Relaxed structures from a DFT study of these cases:
- I in place of one Co atom in the top plane of the Co/Si-terminated CoSi2(110) surface
- I in place of one Co atom 3.8 Å below the Co/Si-terminated CoSi2(110) surface

They can include metastable forms, forms that only their symmetry keeps from distorting, and reference structures, such as a clean host or a free molecule. Many lattices were held, and may come from another functional. Learned potentials proposed many of the starting structures, and made any amorphous part.

A slab (23 Co, 1 I and 48 Si atoms), relaxed in rev-vdW-DF2 with the first 24 atoms held:
72
Lattice="9.2596 0 0 -3.0865 8.73 0 0 0 23" pbc="T T F"
Si 0.772 1.091 5.5
Co 3.086 1.091 5.5
Si 5.401 1.091 5.5
Co 0 3.274 5.5
Si 2.315 3.274 5.5
Si 6.945 3.274 5.5
Si -0.772 5.456 5.5
Si 3.858 5.456 5.5
Co 6.173 5.456 5.5
Si 0.772 7.639 5.5
Co 3.086 7.639 5.5
Si 5.402 7.639 5.5
Co 0 0 7.39
Si 2.315 0 7.39
Si 6.945 0 7.39
Si -0.772 2.183 7.39
Si 3.858 2.183 7.39
Co 6.173 2.183 7.39
Si 0.772 4.365 7.39
Co 3.087 4.365 7.39
Si 5.401 4.365 7.39
Si -2.315 6.548 7.39
Co 0 6.548 7.39
Si 2.315 6.548 7.39
Si 0.759 1.074 9.314
Co 3.081 1.085 9.298
Si 5.399 1.09 9.281
Co -0.004 3.266 9.298
Si 2.312 3.269 9.274
Si 6.941 3.275 9.285
Si -0.772 5.454 9.281
Si 3.857 5.455 9.282
Co 6.172 5.454 9.272
Si 0.774 7.636 9.285
Co 3.084 7.637 9.272
Si 5.407 7.647 9.298
Si 6.948 0.015 11.14
Si -2.303 6.556 11.139
Si 2.326 0.004 11.189
Si -0.772 2.195 11.189
Si 3.843 2.167 11.191
Co 6.156 2.192 11.17
Si 0.761 4.346 11.191
Co 3.076 4.35 11.169
Si 5.391 4.374 11.167
Co 0.014 6.535 11.17
Si 2.326 6.541 11.167
Co 6.168 8.724 11.232
Co 6.177 5.506 13.003
Co 3.131 7.66 13.003
Si 0.749 1.06 13.108
Co 3.056 1.097 13.133
Si 5.408 1.101 13.076
Co 0.014 3.248 13.133
Si 2.345 3.318 13.1
Si 6.909 3.323 13.052
Si -0.766 5.466 13.076
Si 3.869 5.473 13.065
Si 0.828 7.622 13.052
Si 5.463 7.729 13.285
Co 6.221 2.2 14.941
Si 8.439 2.157 14.891
Si 3.948 2.305 14.856
Co 3.138 4.439 14.94
Si 0.856 4.492 14.856
Co -0.002 6.6 14.941
Si -0.78 8.677 14.892
Si 5.467 4.417 14.989
Si 6.972 6.436 14.952
Si 2.34 6.628 14.989
Si 3.741 8.72 14.953
I 0.893 1.265 16.837

A slab (23 Co, 1 I and 48 Si atoms), relaxed in rev-vdW-DF2 with the first 24 atoms held:
72
Lattice="9.2596 0 0 -3.0865 8.73 0 0 0 23" pbc="T T F"
Si 0.772 1.091 5.5
Co 3.086 1.091 5.5
Si 5.401 1.091 5.5
Co 0 3.274 5.5
Si 2.315 3.274 5.5
Si 6.945 3.274 5.5
Si -0.772 5.456 5.5
Si 3.858 5.456 5.5
Co 6.173 5.456 5.5
Si 0.772 7.639 5.5
Co 3.086 7.639 5.5
Si 5.402 7.639 5.5
Co 0 0 7.39
Si 2.315 0 7.39
Si 6.945 0 7.39
Si -0.772 2.183 7.39
Si 3.858 2.183 7.39
Co 6.173 2.183 7.39
Si 0.772 4.365 7.39
Co 3.087 4.365 7.39
Si 5.401 4.365 7.39
Si -2.315 6.548 7.39
Co 0 6.548 7.39
Si 2.315 6.548 7.39
Si 0.766 1.086 9.294
Co 3.088 1.093 9.268
Si 5.4 1.092 9.286
Co -0.001 3.278 9.273
Si 2.317 3.275 9.285
Si 6.941 3.276 9.284
Si -0.767 5.456 9.284
Si 3.865 5.459 9.277
Co 6.178 5.463 9.293
Si 0.776 7.64 9.282
Co 3.094 7.643 9.302
Si 5.416 7.656 9.314
Si 8.466 2.175 11.138
Si -0.773 8.721 11.138
Co 0.007 0.016 11.227
Si 3.844 2.179 11.168
Co 6.155 2.183 11.172
Si 0.789 4.359 11.167
Co 3.104 4.376 11.176
Si 5.417 4.376 11.189
Si -2.305 6.543 11.177
Co 0.021 6.542 11.169
Si 2.334 6.559 11.199
Si 3.849 8.71 11.207
Co 3.041 1.056 13.012
Co 0.008 3.213 12.988
Si -0.743 5.408 13.042
Si 5.345 1.101 13.054
Si 2.314 3.248 13.069
Si 6.927 3.278 13.072
Si 3.851 5.398 13.12
Co 6.163 5.515 13.083
Si 0.753 7.607 13.091
Si 5.422 7.655 13.106
Co 3.096 7.621 13.152
Si 0.695 0.98 13.314
Si 7.006 0.062 14.872
Co 6.193 2.122 14.925
Si -0.791 2.319 14.946
Co 3.054 4.278 14.941
Si 5.376 4.274 14.941
Si 2.203 6.399 14.856
Si -0.665 8.703 14.942
Si 3.859 2.089 14.981
Si 0.731 4.287 14.985
Co -0.083 6.493 14.96
Si 6.98 6.154 15.106
I 5.245 7.563 16.825

A slab (23 Co, 1 I and 48 Si atoms), relaxed in rev-vdW-DF2 with the first 24 atoms held:
72
Lattice="9.2596 0 0 -3.0865 8.73 0 0 0 23" pbc="T T F"
Si 0.772 1.091 5.5
Co 3.086 1.091 5.5
Si 5.401 1.091 5.5
Co 0 3.274 5.5
Si 2.315 3.274 5.5
Si 6.945 3.274 5.5
Si -0.772 5.456 5.5
Si 3.858 5.456 5.5
Co 6.173 5.456 5.5
Si 0.772 7.639 5.5
Co 3.086 7.639 5.5
Si 5.402 7.639 5.5
Co 0 0 7.39
Si 2.315 0 7.39
Si 6.945 0 7.39
Si -0.772 2.183 7.39
Si 3.858 2.183 7.39
Co 6.173 2.183 7.39
Si 0.772 4.365 7.39
Co 3.087 4.365 7.39
Si 5.401 4.365 7.39
Si -2.315 6.548 7.39
Co 0 6.548 7.39
Si 2.315 6.548 7.39
Si 0.757 1.054 9.313
Co 3.073 1.086 9.271
Si 5.398 1.103 9.287
Co 0.015 3.252 9.288
Si 2.335 3.286 9.291
Si 6.951 3.267 9.269
Si -0.764 5.446 9.265
Co 6.173 5.45 9.32
Si 3.856 5.459 9.276
Si 0.763 7.631 9.292
Co 3.074 7.646 9.304
Si 5.395 7.642 9.274
Si 3.861 2.185 11.128
Si 0.827 4.379 11.134
Si -0.776 8.72 11.136
Si 6.923 0.005 11.195
Si 8.49 2.141 11.168
Co 6.17 2.208 11.174
Co 3.143 4.386 11.195
Si 5.442 4.407 11.25
Co -0.02 6.531 11.183
Si 6.95 6.528 11.188
Si 2.324 6.569 11.211
Co 6.155 8.655 11.24
Co 3.114 1.06 12.971
Co 0.003 3.313 12.971
Si 6.962 3.313 13.018
Si 0.787 1.127 13.055
Si 5.422 1.12 13.095
Si 2.327 3.265 13.077
Si -0.838 5.456 13.059
Si 3.833 5.457 13.093
Si 0.811 7.625 13.053
Si 5.461 7.628 13.195
Co 3.152 7.654 13.164
Si 2.412 0.015 14.942
Si 7.01 0.235 14.911
Si 3.782 2.059 14.941
Si -0.777 2.353 14.929
Co 6.135 2.366 14.914
Si 0.816 4.309 14.924
Co -0.026 6.509 14.871
Si 2.235 6.465 14.923
Si -2.279 6.741 14.883
Co 3.144 4.322 14.955
Co 0.101 0.244 15.05
I 5.452 4.571 16.159
Si 1.33 1.848 16.398

A slab (23 Co, 1 I and 48 Si atoms), relaxed in rev-vdW-DF2 with the first 24 atoms held:
72
Lattice="9.2596 0 0 -3.0865 8.73 0 0 0 23" pbc="T T F"
Si 0.772 1.091 5.5
Co 3.086 1.091 5.5
Si 5.401 1.091 5.5
Co 0 3.274 5.5
Si 2.315 3.274 5.5
Si 6.945 3.274 5.5
Si -0.772 5.456 5.5
Si 3.858 5.456 5.5
Co 6.173 5.456 5.5
Si 0.772 7.639 5.5
Co 3.086 7.639 5.5
Si 5.402 7.639 5.5
Co 0 0 7.39
Si 2.315 0 7.39
Si 6.945 0 7.39
Si -0.772 2.183 7.39
Si 3.858 2.183 7.39
Co 6.173 2.183 7.39
Si 0.772 4.365 7.39
Co 3.087 4.365 7.39
Si 5.401 4.365 7.39
Si -2.315 6.548 7.39
Co 0 6.548 7.39
Si 2.315 6.548 7.39
Si 0.762 1.074 9.299
Co 3.08 1.095 9.285
Si 5.4 1.103 9.29
Co 0.015 3.266 9.293
Si 2.335 3.29 9.299
Si 6.953 3.263 9.265
Co 6.174 5.45 9.325
Si -0.764 5.453 9.265
Si 3.852 5.458 9.273
Si 0.755 7.634 9.294
Co 3.07 7.644 9.308
Si 5.39 7.639 9.263
Si 0.824 4.379 11.147
Si 2.304 0.008 11.152
Si 6.915 0.005 11.195
Si 8.498 2.137 11.153
Si 3.853 2.191 11.153
Co 6.176 2.205 11.174
Co 3.135 4.401 11.198
Si 5.421 4.377 11.224
Co -0.04 6.535 11.181
Si 6.933 6.53 11.203
Si 2.292 6.569 11.194
Co 6.152 8.676 11.191
Co 3.086 1.106 13.024
Co -0.006 3.306 12.982
Si 6.974 3.276 13.043
Si 0.769 1.122 13.069
Si 5.399 1.096 13.077
Si 2.32 3.305 13.112
Si -0.802 5.442 13.063
Si 3.881 5.45 13.094
Co 3.104 7.609 13.137
Si 5.42 7.623 13.096
Si 0.745 7.662 13.051
Si 5.529 4.476 14.736
Si 6.874 6.491 14.806
Co 0.027 0.011 14.903
Si 6.996 0.145 14.867
Si 3.88 2.168 14.908
Co 6.191 2.264 14.887
Co -0.063 6.522 14.872
Si 2.173 6.495 14.887
Si -0.754 8.715 14.922
Si -0.709 2.217 14.965
Si 0.786 4.319 14.961
Co 3.191 4.366 14.969
I 3.407 5.874 17.149

A slab (23 Co, 1 I and 48 Si atoms), relaxed in rev-vdW-DF2 with the first 24 atoms held:
72
Lattice="9.2596 0 0 -3.0865 8.73 0 0 0 23" pbc="T T F"
Si 0.772 1.091 5.5
Co 3.086 1.091 5.5
Si 5.401 1.091 5.5
Co 0 3.274 5.5
Si 2.315 3.274 5.5
Si 6.945 3.274 5.5
Si -0.772 5.456 5.5
Si 3.858 5.456 5.5
Co 6.173 5.456 5.5
Si 0.772 7.639 5.5
Co 3.086 7.639 5.5
Si 5.402 7.639 5.5
Co 0 0 7.39
Si 2.315 0 7.39
Si 6.945 0 7.39
Si -0.772 2.183 7.39
Si 3.858 2.183 7.39
Co 6.173 2.183 7.39
Si 0.772 4.365 7.39
Co 3.087 4.365 7.39
Si 5.401 4.365 7.39
Si -2.315 6.548 7.39
Co 0 6.548 7.39
Si 2.315 6.548 7.39
Si 0.767 1.079 9.294
Co 3.085 1.076 9.271
Si 5.405 1.116 9.293
Co 0.012 3.263 9.303
Si 2.328 3.275 9.288
Si 6.949 3.272 9.275
Si -0.767 5.451 9.273
Si 3.85 5.46 9.268
Co 6.167 5.454 9.318
Si 0.741 7.613 9.313
Co 3.06 7.647 9.288
Si 5.389 7.643 9.265
Si 6.937 0.056 11.136
Si 3.859 2.187 11.129
Si -0.781 8.722 11.137
Si -0.755 2.196 11.21
Co 6.174 2.245 11.197
Si 0.786 4.347 11.193
Co 3.113 4.373 11.174
Si 5.428 4.418 11.249
Co -0.066 6.505 11.24
Si 2.275 6.537 11.168
Si 6.924 6.544 11.189
Co 6.162 8.702 11.185
Co 3.049 1.106 12.971
Si 3.888 5.487 13.019
Co 3.12 7.656 12.976
Si 0.746 1.122 13.052
Si 5.389 1.102 13.081
Si 2.337 3.302 13.095
Si 6.959 3.253 13.092
Si 5.422 7.575 13.063
Si 0.799 7.664 13.057
Co -0.003 3.339 13.157
Si -0.802 5.505 13.193
Si 6.876 0.028 14.925
Si 2.297 0.094 14.942
Si 3.772 2.067 14.943
Si 8.443 2.087 14.926
Co 3.271 4.389 14.915
Si 0.966 4.496 14.914
Si -2.151 6.643 14.88
Si 2.471 6.598 14.93
Co 6.145 8.696 14.873
Co 6.119 2.231 14.954
Co 0.188 6.715 15.048
I 5.577 4.486 16.16
Si 1.287 8.399 16.407

A slab (23 Co, 1 I and 48 Si atoms), relaxed in rev-vdW-DF2 with the first 24 atoms held:
72
Lattice="9.2596 0 0 -3.0865 8.73 0 0 0 23" pbc="T T F"
Si 0.772 1.091 5.5
Co 3.086 1.091 5.5
Si 5.401 1.091 5.5
Co 0 3.274 5.5
Si 2.315 3.274 5.5
Si 6.945 3.274 5.5
Si -0.772 5.456 5.5
Si 3.858 5.456 5.5
Co 6.173 5.456 5.5
Si 0.772 7.639 5.5
Co 3.086 7.639 5.5
Si 5.402 7.639 5.5
Co 0 0 7.39
Si 2.315 0 7.39
Si 6.945 0 7.39
Si -0.772 2.183 7.39
Si 3.858 2.183 7.39
Co 6.173 2.183 7.39
Si 0.772 4.365 7.39
Co 3.087 4.365 7.39
Si 5.401 4.365 7.39
Si -2.315 6.548 7.39
Co 0 6.548 7.39
Si 2.315 6.548 7.39
Si 0.865 1.224 9.065
Si 5.308 7.506 9.065
Co 3.088 1.086 9.317
Si 5.394 1.142 9.295
Co -0.005 3.274 9.316
Si 2.342 3.312 9.325
Si 6.894 3.265 9.295
Si 3.831 5.419 9.325
Si -0.721 5.466 9.295
Co 6.178 5.456 9.316
Si 0.779 7.589 9.295
Co 3.085 7.644 9.317
Co 3.086 4.365 11.241
Si 6.544 0.002 11.254
Si 3.843 2.202 11.279
Co 6.146 2.201 11.285
Si 8.352 2.56 11.253
Si 0.795 4.358 11.278
Si 5.378 4.372 11.277
Si -2.179 6.171 11.253
Co 0.027 6.529 11.285
Si 2.33 6.528 11.279
Si -0.371 8.728 11.254
I 0 0 11.451
Co 3.071 1.078 13.167
Co -0.008 3.255 13.164
Si 2.343 3.314 13.208
Si 3.83 5.417 13.208
Co 6.181 5.475 13.164
Co 3.101 7.653 13.167
Si 5.397 1.132 13.304
Si 6.905 3.265 13.303
Si -0.732 5.466 13.303
Si 0.775 7.598 13.304
Si 0.892 1.261 13.824
Si 5.281 7.47 13.824
Co 3.086 4.365 15.082
Si 3.809 2.147 15.158
Co 6.144 2.203 15.154
Si 0.753 4.306 15.157
Si 5.42 4.425 15.157
Co 0.029 6.527 15.154
Si 2.364 6.583 15.158
Si 2.463 0.019 15.283
Si -0.803 2.33 15.281
Si 6.975 6.399 15.28
Si 3.71 8.711 15.283
Co 0 0 15.357
